Relaxed structures: Cmcm TlI(010) on P63/mmc MoTe2(0001)

4 cells of TlI(010) on 9 of MoTe2(0001), with [20-1] along [11-20]; the film is strained by +2.0% and +0.3% in the plane and −0.3% along its normal. The learned potential PET-MAD placed the film on the substrate, for up to three pairs of terminations. DFT then relaxed up to 6 Å on each side of the interface, with the rest of the substrate held and the rest of the film rigid, and the same atoms of each slab alone.

The interface (24 I, 36 Mo, 72 Te and 24 Tl atoms), relaxed in r2SCAN+rVV10:
156
Lattice="10.6375 0 0 -5.3187 9.2123 0 0 0 60.48" pbc="T T F"
Te 1.768 1.024 7.851
Te 5.314 1.024 7.851
Te 8.86 1.024 7.851
Te -0.005 4.094 7.851
Te 3.541 4.094 7.851
Te 7.087 4.094 7.851
Te -1.778 7.165 7.851
Te 1.768 7.165 7.851
Te 5.314 7.165 7.851
Mo -0.007 2.048 9.641
Mo 3.539 2.048 9.641
Mo 7.085 2.048 9.641
Mo -1.78 5.119 9.641
Mo 1.766 5.119 9.641
Mo 5.312 5.119 9.641
Mo -3.553 8.19 9.641
Mo -0.007 8.19 9.641
Mo 3.539 8.19 9.641
Te 1.767 1.024 11.435
Te 5.313 1.024 11.435
Te 8.859 1.024 11.435
Te -0.006 4.094 11.435
Te 3.54 4.094 11.435
Te 7.086 4.094 11.435
Te -1.779 7.165 11.435
Te 1.767 7.165 11.435
Te 5.313 7.165 11.435
Te 0 2.047 14.912
Te 3.546 2.047 14.912
Te 7.092 2.047 14.912
Te -1.773 5.118 14.912
Te 1.773 5.118 14.912
Te 5.319 5.118 14.912
Te -3.546 8.189 14.912
Te 0 8.189 14.912
Te 3.546 8.189 14.912
Mo 1.773 1.024 16.708
Mo 5.319 1.024 16.708
Mo 8.865 1.024 16.708
Mo 0 4.094 16.708
Mo 3.546 4.094 16.708
Mo 7.092 4.094 16.708
Mo -1.773 7.165 16.708
Mo 1.773 7.165 16.708
Mo 5.319 7.165 16.708
Te 0 2.047 18.503
Te 3.546 2.047 18.503
Te 7.092 2.047 18.503
Te -1.773 5.118 18.503
Te 1.773 5.118 18.503
Te 5.319 5.118 18.503
Te -3.546 8.189 18.503
Te 0 8.189 18.503
Te 3.546 8.189 18.503
Te 1.773 1.024 22.032
Te 5.319 1.024 22.032
Te 8.865 1.024 22.032
Te 0 4.094 22.032
Te 3.546 4.094 22.032
Te 7.092 4.094 22.032
Te -1.773 7.165 22.032
Te 1.773 7.165 22.032
Te 5.319 7.165 22.032
Mo 0 2.047 23.828
Mo 3.546 2.047 23.828
Mo 7.092 2.047 23.828
Mo -1.773 5.118 23.828
Mo 1.773 5.118 23.828
Mo 5.319 5.118 23.828
Mo -3.546 8.189 23.828
Mo 0 8.189 23.828
Mo 3.546 8.189 23.828
Te 1.773 1.024 25.623
Te 5.319 1.024 25.623
Te 8.865 1.024 25.623
Te 0 4.094 25.623
Te 3.546 4.094 25.623
Te 7.092 4.094 25.623
Te -1.773 7.165 25.623
Te 1.773 7.165 25.623
Te 5.319 7.165 25.623
Te 0.015 2.04 29.11
Te 3.568 2.038 29.116
Te 7.105 2.044 29.118
Te -1.763 5.116 29.116
Te 1.79 5.114 29.11
Te 5.329 5.115 29.106
Te -3.535 8.187 29.105
Te 0.012 8.184 29.118
Te 3.545 8.193 29.116
Mo 1.79 1.016 30.904
Mo 5.34 1.015 30.914
Mo 8.88 1.028 30.914
Mo 0.02 4.087 30.899
Mo 3.564 4.089 30.904
Mo 7.096 4.092 30.908
Mo -1.766 7.168 30.908
Mo 1.78 7.155 30.914
Mo 5.323 7.166 30.893
Te 0.027 2.047 32.697
Te 3.566 2.039 32.702
Te 7.108 2.05 32.71
Te -1.759 5.114 32.682
Te 1.79 5.101 32.697
Te 5.326 5.131 32.694
Te -3.55 8.182 32.694
Te 0.009 8.179 32.71
Te 3.553 8.189 32.701
Tl 6.166 0.536 36.135
Tl 2.127 2.869 36.144
Tl 4.895 7.415 36.147
Tl -1.816 5.147 36.322
I 9.457 1.647 36.496
I 5.481 3.941 36.502
I 1.533 6.342 36.495
I -2.444 8.641 36.504
I 6.165 0.533 39.442
I 2.156 2.848 39.427
I 4.853 7.433 39.429
I -1.812 5.139 39.563
Tl 9.481 1.661 39.804
Tl 5.481 3.968 39.809
Tl 1.528 6.311 39.804
Tl -2.471 8.621 39.811
Tl 4.175 1.684 42.524
Tl 0.186 3.987 42.524
Tl 6.834 6.29 42.524
Tl 2.845 8.593 42.524
I 0.849 0.533 42.89
I 7.497 2.836 42.89
I 3.508 5.139 42.89
I -0.481 7.442 42.89
I 4.174 1.683 45.845
I 0.185 3.986 45.845
I 6.834 6.29 45.845
I 2.845 8.592 45.845
Tl 0.848 0.536 46.21
Tl 7.497 2.839 46.21
Tl 3.508 5.142 46.21
Tl -0.481 7.445 46.21
Tl 6.161 0.53 48.967
Tl 2.172 2.833 48.967
Tl -1.817 5.136 48.967
Tl 4.832 7.439 48.967
I 9.486 1.681 49.287
I 5.497 3.985 49.287
I 1.508 6.288 49.287
I -2.481 8.591 49.287
I 6.155 0.531 52.29
I 2.166 2.835 52.29
I -1.823 5.138 52.29
I 4.825 7.441 52.29
Tl 9.48 1.681 52.588
Tl 5.491 3.984 52.588
Tl 1.502 6.287 52.588
Tl -2.487 8.59 52.588

The strained slab of Cmcm TlI(010) alone (24 I and 24 Tl atoms), relaxed in r2SCAN+rVV10:
48
Lattice="10.6375 0 0 -5.3187 9.2123 0 0 0 30.24" pbc="T T F"
Tl 6.162 0.53 6.946
Tl 2.173 2.833 6.946
Tl -1.816 5.136 6.946
Tl 4.832 7.439 6.946
I 9.486 1.683 7.215
I 5.497 3.986 7.215
I 1.508 6.289 7.215
I -2.481 8.592 7.215
I 6.168 0.531 10.204
I 2.179 2.834 10.204
I -1.81 5.137 10.204
I 4.839 7.44 10.204
Tl 9.492 1.683 10.528
Tl 5.503 3.986 10.528
Tl 1.514 6.289 10.528
Tl -2.475 8.592 10.528
Tl 4.183 1.684 13.276
Tl 0.194 3.987 13.276
Tl 6.842 6.29 13.276
Tl 2.853 8.594 13.276
I 0.857 0.534 13.642
I 7.505 2.837 13.642
I 3.516 5.14 13.642
I -0.473 7.443 13.642
I 4.183 1.684 16.597
I 0.194 3.987 16.597
I 6.842 6.29 16.597
I 2.853 8.593 16.597
Tl 0.857 0.536 16.963
Tl 7.505 2.839 16.963
Tl 3.516 5.142 16.963
Tl -0.473 7.445 16.963
Tl 6.17 0.53 19.72
Tl 2.181 2.833 19.72
Tl -1.808 5.136 19.72
Tl 4.84 7.439 19.72
I 9.495 1.682 20.039
I 5.505 3.985 20.039
I 1.516 6.288 20.039
I -2.473 8.591 20.039
I 6.163 0.532 23.042
I 2.174 2.835 23.042
I -1.815 5.138 23.042
I 4.834 7.441 23.042
Tl 9.488 1.681 23.34
Tl 5.499 3.984 23.34
Tl 1.51 6.287 23.34
Tl -2.479 8.59 23.34
